Relaxed structures from a DFT study of O3 adsorbed on Ru(0001), with a full layer of H in fcc hollows

They can include metastable forms and reference structures, such as a clean host or a free molecule. Learned potentials proposed many of the starting structures, and made any amorphous part.

A slab (H16O3Ru64), relaxed in r2SCAN+rVV10 with the first 32 atoms held:
83
Lattice="10.788 0 0 -5.394 9.3427 0 0 0 24" pbc="T T F"
Ru 0 1.557 5
Ru 2.697 1.557 5
Ru 5.394 1.557 5
Ru 8.091 1.557 5
Ru -1.349 3.893 5
Ru 1.349 3.893 5
Ru 4.045 3.893 5
Ru 6.743 3.893 5
Ru -2.697 6.229 5
Ru 0 6.229 5
Ru 2.697 6.229 5
Ru 5.394 6.229 5
Ru -4.045 8.564 5
Ru -1.349 8.564 5
Ru 1.349 8.564 5
Ru 4.045 8.564 5
Ru 1.349 0.779 7.126
Ru 4.045 0.779 7.126
Ru 6.743 0.779 7.126
Ru 9.44 0.779 7.126
Ru 0 3.114 7.126
Ru 2.697 3.114 7.126
Ru 5.394 3.114 7.126
Ru 8.091 3.114 7.126
Ru -1.349 5.45 7.126
Ru 1.349 5.45 7.126
Ru 4.045 5.45 7.126
Ru 6.743 5.45 7.126
Ru -2.697 7.786 7.126
Ru 0 7.786 7.126
Ru 2.697 7.786 7.126
Ru 5.394 7.786 7.126
Ru 5.393 1.548 9.239
Ru 0.003 1.556 9.234
Ru 2.706 1.562 9.221
Ru 8.089 1.558 9.238
Ru -1.345 3.883 9.227
Ru 1.35 3.887 9.236
Ru 4.049 3.895 9.233
Ru 6.748 3.897 9.231
Ru 0.003 6.226 9.227
Ru 2.706 6.23 9.238
Ru 5.396 6.218 9.229
Ru -4.035 8.557 9.221
Ru -1.35 8.56 9.242
Ru 1.36 8.566 9.228
Ru 4.045 8.56 9.222
Ru -2.697 6.24 9.267
Ru 1.306 0.747 11.324
Ru 4.046 0.783 11.3
Ru 6.747 0.779 11.335
Ru -0.003 3.149 11.34
Ru 2.705 3.099 11.335
Ru 5.399 3.12 11.334
Ru 8.091 3.119 11.332
Ru -1.337 5.436 11.336
Ru 4.048 5.439 11.338
Ru 6.744 5.43 11.341
Ru 1.356 5.45 11.334
Ru 0.003 7.792 11.331
Ru 2.668 7.772 11.342
Ru 9.504 0.745 11.399
Ru -2.678 7.819 11.375
Ru 5.397 7.853 11.368
H 1.359 2.33 12.341
H -1.259 6.944 12.338
H 6.66 6.941 12.319
H 4.04 7.018 12.348
H -1.347 2.332 12.362
H 4.034 2.314 12.376
H 6.751 2.329 12.371
H -2.692 4.706 12.381
H 0.018 4.66 12.393
H 2.703 4.664 12.364
H 5.392 4.665 12.388
H 1.364 7.008 12.383
H -0.041 9.325 12.373
H 2.698 9.333 12.369
O -5.325 9.341 12.747
O -2.573 8.28 13.722
H -2.154 9.15 13.844
H -4.398 8.745 14.044
O -3.707 8.34 14.623

A slab (H16Ru64), relaxed in r2SCAN+rVV10 with the first 32 atoms held:
80
Lattice="10.788 0 0 -5.394 9.3427 0 0 0 24" pbc="T T F"
Ru 0 1.557 5
Ru 2.697 1.557 5
Ru 5.394 1.557 5
Ru 8.091 1.557 5
Ru -1.349 3.893 5
Ru 1.349 3.893 5
Ru 4.045 3.893 5
Ru 6.743 3.893 5
Ru -2.697 6.229 5
Ru 0 6.229 5
Ru 2.697 6.229 5
Ru 5.394 6.229 5
Ru -4.045 8.564 5
Ru -1.349 8.564 5
Ru 1.349 8.564 5
Ru 4.045 8.564 5
Ru 1.349 0.779 7.126
Ru 4.045 0.779 7.126
Ru 6.743 0.779 7.126
Ru 9.44 0.779 7.126
Ru 0 3.114 7.126
Ru 2.697 3.114 7.126
Ru 5.394 3.114 7.126
Ru 8.091 3.114 7.126
Ru -1.349 5.45 7.126
Ru 1.349 5.45 7.126
Ru 4.045 5.45 7.126
Ru 6.743 5.45 7.126
Ru -2.697 7.786 7.126
Ru 0 7.786 7.126
Ru 2.697 7.786 7.126
Ru 5.394 7.786 7.126
Ru 0 1.556 9.231
Ru 2.705 1.557 9.228
Ru 5.402 1.557 9.229
Ru 8.093 1.556 9.233
Ru -1.336 3.894 9.241
Ru 1.355 3.888 9.224
Ru 4.045 3.889 9.239
Ru 6.746 3.888 9.234
Ru -2.688 6.227 9.236
Ru 0.004 6.228 9.227
Ru 2.704 6.226 9.228
Ru 5.394 6.226 9.237
Ru -4.04 8.566 9.235
Ru -1.34 8.558 9.233
Ru 1.353 8.555 9.231
Ru 4.047 8.561 9.235
Ru 1.353 0.804 11.307
Ru 4.035 0.785 11.333
Ru 6.749 0.776 11.334
Ru 9.462 0.786 11.34
Ru 0.013 3.078 11.308
Ru 2.695 3.079 11.306
Ru 5.403 3.115 11.341
Ru 8.098 3.118 11.338
Ru -1.371 5.448 11.334
Ru 6.747 5.449 11.332
Ru 4.077 5.452 11.331
Ru -2.692 7.782 11.337
Ru -0.005 7.806 11.334
Ru 2.719 7.805 11.336
Ru 5.4 7.785 11.337
Ru 1.355 5.432 11.481
H -0.004 4.66 12.344
H 2.705 4.656 12.348
H 1.351 7.012 12.349
H 0.013 0.016 12.369
H 2.701 0.012 12.363
H 5.392 0 12.369
H -1.322 2.32 12.375
H 4.039 2.321 12.372
H 6.749 2.327 12.376
H -2.688 4.676 12.382
H 5.398 4.665 12.38
H -4.034 7.019 12.373
H -1.336 7.012 12.378
H 4.044 7.009 12.381
H 2.706 9.339 12.372
H 1.355 5.438 13.074

A slab (H16O3Ru64), relaxed in rev-vdW-DF2 with the first 32 atoms held:
83
Lattice="10.8452 0 0 -5.4226 9.3922 0 0 0 24.1272" pbc="T T F"
Ru 0 1.565 5.027
Ru 2.711 1.565 5.027
Ru 5.423 1.565 5.027
Ru 8.134 1.565 5.027
Ru -1.356 3.914 5.027
Ru 1.356 3.914 5.027
Ru 4.066 3.914 5.027
Ru 6.779 3.914 5.027
Ru -2.711 6.262 5.027
Ru 0 6.262 5.027
Ru 2.711 6.262 5.027
Ru 5.423 6.262 5.027
Ru -4.066 8.609 5.027
Ru -1.356 8.609 5.027
Ru 1.356 8.609 5.027
Ru 4.066 8.609 5.027
Ru 1.356 0.783 7.164
Ru 4.066 0.783 7.164
Ru 6.779 0.783 7.164
Ru 9.49 0.783 7.164
Ru 0 3.131 7.164
Ru 2.711 3.131 7.164
Ru 5.423 3.131 7.164
Ru 8.134 3.131 7.164
Ru -1.356 5.479 7.164
Ru 1.356 5.479 7.164
Ru 4.066 5.479 7.164
Ru 6.779 5.479 7.164
Ru -2.711 7.827 7.164
Ru 0 7.827 7.164
Ru 2.711 7.827 7.164
Ru 5.423 7.827 7.164
Ru -0.002 1.565 9.282
Ru 2.722 1.568 9.283
Ru 5.426 1.567 9.275
Ru 8.139 1.567 9.276
Ru -1.352 3.916 9.285
Ru 1.363 3.906 9.317
Ru 4.069 3.915 9.285
Ru 6.782 3.912 9.252
Ru -2.706 6.259 9.273
Ru 0 6.257 9.269
Ru 2.721 6.257 9.27
Ru 5.424 6.257 9.277
Ru -4.065 8.628 9.316
Ru -1.352 8.603 9.276
Ru 1.359 8.599 9.276
Ru 4.071 8.604 9.276
Ru 1.357 0.825 11.423
Ru 4.092 0.76 11.376
Ru 6.78 0.769 11.382
Ru 9.472 0.755 11.384
Ru 0.002 3.074 11.425
Ru 2.719 3.076 11.431
Ru 5.434 3.117 11.391
Ru 8.134 3.123 11.395
Ru -1.391 5.495 11.382
Ru 4.108 5.501 11.387
Ru 6.783 5.467 11.372
Ru -2.699 7.814 11.393
Ru -0.004 7.832 11.388
Ru 2.725 7.828 11.389
Ru 5.415 7.819 11.394
Ru 1.362 5.482 11.488
H 6.782 2.371 12.429
H 5.399 4.664 12.444
H -0.021 4.788 12.364
H 2.734 4.788 12.371
H 1.354 7.046 12.421
H -4.06 7.055 12.424
H -2.68 9.361 12.41
H 0.003 9.367 12.436
H 2.713 9.366 12.435
H 5.394 9.361 12.42
H 4.361 2.22 12.454
H 9.178 2.203 12.46
H -2.682 4.671 12.451
H -1.338 7.04 12.453
H 4.059 7.037 12.458
H 1.358 5.336 13.091
O 0.207 2.727 13.412
O 2.497 2.727 13.418
O 1.353 1.867 13.549

A slab (H16O3Ru64), relaxed in vdW-DF2 with the first 32 atoms held:
83
Lattice="11.1785 0 0 -5.5893 9.6809 0 0 0 24.8688" pbc="T T F"
Ru 0 1.613 5.181
Ru 2.795 1.613 5.181
Ru 5.589 1.613 5.181
Ru 8.384 1.613 5.181
Ru -1.398 4.034 5.181
Ru 1.398 4.034 5.181
Ru 4.191 4.034 5.181
Ru 6.987 4.034 5.181
Ru -2.795 6.455 5.181
Ru 0 6.455 5.181
Ru 2.795 6.455 5.181
Ru 5.589 6.455 5.181
Ru -4.191 8.874 5.181
Ru -1.398 8.874 5.181
Ru 1.398 8.874 5.181
Ru 4.191 8.874 5.181
Ru 1.398 0.807 7.384
Ru 4.191 0.807 7.384
Ru 6.987 0.807 7.384
Ru 9.782 0.807 7.384
Ru 0 3.227 7.384
Ru 2.795 3.227 7.384
Ru 5.589 3.227 7.384
Ru 8.384 3.227 7.384
Ru -1.398 5.647 7.384
Ru 1.398 5.647 7.384
Ru 4.191 5.647 7.384
Ru 6.987 5.647 7.384
Ru -2.795 8.068 7.384
Ru 0 8.068 7.384
Ru 2.795 8.068 7.384
Ru 5.589 8.068 7.384
Ru 6.991 4.031 9.53
Ru -0.002 1.615 9.566
Ru 2.806 1.618 9.568
Ru 5.593 1.614 9.558
Ru 8.389 1.615 9.56
Ru -1.39 4.035 9.574
Ru 1.406 4.027 9.608
Ru 4.191 4.035 9.572
Ru 0.002 6.448 9.553
Ru 2.803 6.447 9.554
Ru 5.59 6.45 9.558
Ru -2.789 6.451 9.553
Ru -4.19 8.896 9.604
Ru -1.393 8.867 9.558
Ru 1.401 8.863 9.561
Ru 4.196 8.868 9.559
Ru 4.222 0.773 11.719
Ru 6.987 0.795 11.734
Ru 9.761 0.77 11.729
Ru 5.62 3.218 11.736
Ru 8.366 3.225 11.74
Ru 6.991 5.631 11.717
Ru -1.445 5.676 11.727
Ru 4.244 5.681 11.732
Ru -2.776 8.051 11.741
Ru -0.012 8.074 11.735
Ru 2.816 8.069 11.736
Ru 5.574 8.057 11.741
Ru 1.397 0.85 11.775
Ru 0.013 3.154 11.792
Ru 2.791 3.156 11.802
Ru 1.405 5.656 11.873
H -0.044 4.919 12.65
H 4.439 2.326 12.725
H 9.501 2.3 12.741
H 2.838 4.917 12.662
H -4.188 7.273 12.741
H 1.392 7.275 12.739
H -2.78 9.644 12.729
H 5.572 9.644 12.742
H 6.988 2.427 12.769
H -2.771 4.822 12.778
H 5.569 4.815 12.769
H -1.383 7.262 12.792
H 4.186 7.258 12.796
H 0.006 9.66 12.768
H 2.791 9.658 12.765
H 1.4 5.532 13.484
O 0.21 2.819 13.822
O 2.569 2.818 13.834
O 1.392 1.937 13.988

A slab (H16O3Ru64), relaxed in rev-vdW-DF2 with the first 32 atoms held:
83
Lattice="10.8452 0 0 -5.4226 9.3922 0 0 0 24.1272" pbc="T T F"
Ru 0 1.565 5.027
Ru 2.711 1.565 5.027
Ru 5.423 1.565 5.027
Ru 8.134 1.565 5.027
Ru -1.356 3.914 5.027
Ru 1.356 3.914 5.027
Ru 4.066 3.914 5.027
Ru 6.779 3.914 5.027
Ru -2.711 6.262 5.027
Ru 0 6.262 5.027
Ru 2.711 6.262 5.027
Ru 5.423 6.262 5.027
Ru -4.066 8.609 5.027
Ru -1.356 8.609 5.027
Ru 1.356 8.609 5.027
Ru 4.066 8.609 5.027
Ru 1.356 0.783 7.164
Ru 4.066 0.783 7.164
Ru 6.779 0.783 7.164
Ru 9.49 0.783 7.164
Ru 0 3.131 7.164
Ru 2.711 3.131 7.164
Ru 5.423 3.131 7.164
Ru 8.134 3.131 7.164
Ru -1.356 5.479 7.164
Ru 1.356 5.479 7.164
Ru 4.066 5.479 7.164
Ru 6.779 5.479 7.164
Ru -2.711 7.827 7.164
Ru 0 7.827 7.164
Ru 2.711 7.827 7.164
Ru 5.423 7.827 7.164
Ru 0.004 1.565 9.281
Ru 2.719 1.569 9.272
Ru 5.422 1.556 9.286
Ru 8.133 1.565 9.288
Ru -1.352 3.904 9.277
Ru 1.358 3.907 9.283
Ru 4.071 3.915 9.281
Ru 6.784 3.916 9.279
Ru -2.711 6.272 9.313
Ru 0.003 6.259 9.275
Ru 2.72 6.263 9.285
Ru 5.425 6.252 9.28
Ru -4.057 8.603 9.27
Ru -1.358 8.606 9.29
Ru 1.367 8.611 9.277
Ru 4.067 8.606 9.27
Ru 1.316 0.751 11.385
Ru 4.065 0.786 11.362
Ru 6.784 0.783 11.395
Ru 2.718 3.117 11.393
Ru 5.428 3.134 11.392
Ru 8.134 3.136 11.392
Ru -0.003 3.164 11.398
Ru -1.346 5.466 11.396
Ru 1.362 5.479 11.392
Ru 4.069 5.47 11.397
Ru 6.779 5.461 11.399
Ru 0.001 7.832 11.39
Ru 2.683 7.813 11.4
Ru -2.692 7.855 11.429
Ru 5.427 7.891 11.426
Ru 9.553 0.75 11.455
H -1.356 2.348 12.43
H 1.367 2.343 12.411
H 4.055 2.325 12.442
H 6.787 2.342 12.439
H -2.707 4.728 12.448
H 2.717 4.689 12.432
H -1.269 6.984 12.413
H 1.368 7.045 12.449
H 6.697 6.978 12.393
H 4.06 7.052 12.417
H -0.039 9.378 12.439
H 2.708 9.382 12.436
H 0.016 4.686 12.458
H 5.421 4.69 12.452
O -5.353 9.391 12.81
O -2.575 8.315 13.818
H -2.144 9.198 13.899
H -4.413 8.823 14.13
O -3.717 8.428 14.73

A slab (H16O3Ru64), relaxed in vdW-DF2 with the first 32 atoms held:
83
Lattice="11.1785 0 0 -5.5893 9.6809 0 0 0 24.8688" pbc="T T F"
Ru 0 1.613 5.181
Ru 2.795 1.613 5.181
Ru 5.589 1.613 5.181
Ru 8.384 1.613 5.181
Ru -1.398 4.034 5.181
Ru 1.398 4.034 5.181
Ru 4.191 4.034 5.181
Ru 6.987 4.034 5.181
Ru -2.795 6.455 5.181
Ru 0 6.455 5.181
Ru 2.795 6.455 5.181
Ru 5.589 6.455 5.181
Ru -4.191 8.874 5.181
Ru -1.398 8.874 5.181
Ru 1.398 8.874 5.181
Ru 4.191 8.874 5.181
Ru 1.398 0.807 7.384
Ru 4.191 0.807 7.384
Ru 6.987 0.807 7.384
Ru 9.782 0.807 7.384
Ru 0 3.227 7.384
Ru 2.795 3.227 7.384
Ru 5.589 3.227 7.384
Ru 8.384 3.227 7.384
Ru -1.398 5.647 7.384
Ru 1.398 5.647 7.384
Ru 4.191 5.647 7.384
Ru 6.987 5.647 7.384
Ru -2.795 8.068 7.384
Ru 0 8.068 7.384
Ru 2.795 8.068 7.384
Ru 5.589 8.068 7.384
Ru -4.181 8.868 9.549
Ru 0.005 1.611 9.567
Ru 2.804 1.618 9.552
Ru 5.588 1.603 9.574
Ru 8.383 1.613 9.571
Ru -1.393 4.023 9.564
Ru 1.399 4.027 9.57
Ru 4.196 4.036 9.564
Ru 6.994 4.036 9.562
Ru 5.591 6.443 9.562
Ru -2.794 6.467 9.6
Ru 0.003 6.451 9.558
Ru 2.804 6.456 9.574
Ru -1.4 8.871 9.573
Ru 1.411 8.876 9.564
Ru 4.191 8.871 9.554
Ru 1.364 0.766 11.739
Ru 4.175 0.802 11.71
Ru 6.995 0.804 11.748
Ru 2.803 3.212 11.742
Ru 5.593 3.233 11.744
Ru 8.383 3.236 11.742
Ru -0.004 3.267 11.749
Ru -1.386 5.631 11.748
Ru 1.4 5.648 11.744
Ru 4.196 5.636 11.748
Ru 6.986 5.623 11.748
Ru -0.002 8.076 11.741
Ru 9.843 0.77 11.819
Ru -2.767 8.101 11.764
Ru 2.761 8.053 11.753
Ru 5.594 8.138 11.783
H 1.414 2.413 12.733
H -1.345 7.224 12.74
H 6.925 7.207 12.707
H 4.189 7.265 12.742
H 4.181 2.4 12.766
H 6.988 2.414 12.764
H 9.774 2.416 12.757
H 0.015 4.832 12.796
H 2.795 4.835 12.757
H 5.583 4.835 12.787
H -2.79 4.87 12.777
H 1.405 7.263 12.78
H -0.036 9.67 12.763
H 2.791 9.676 12.773
O 0.079 0 13.179
O -2.71 8.545 14.416
H -2.143 9.313 14.632
H -4.545 9.167 14.666
O -3.894 8.815 15.325
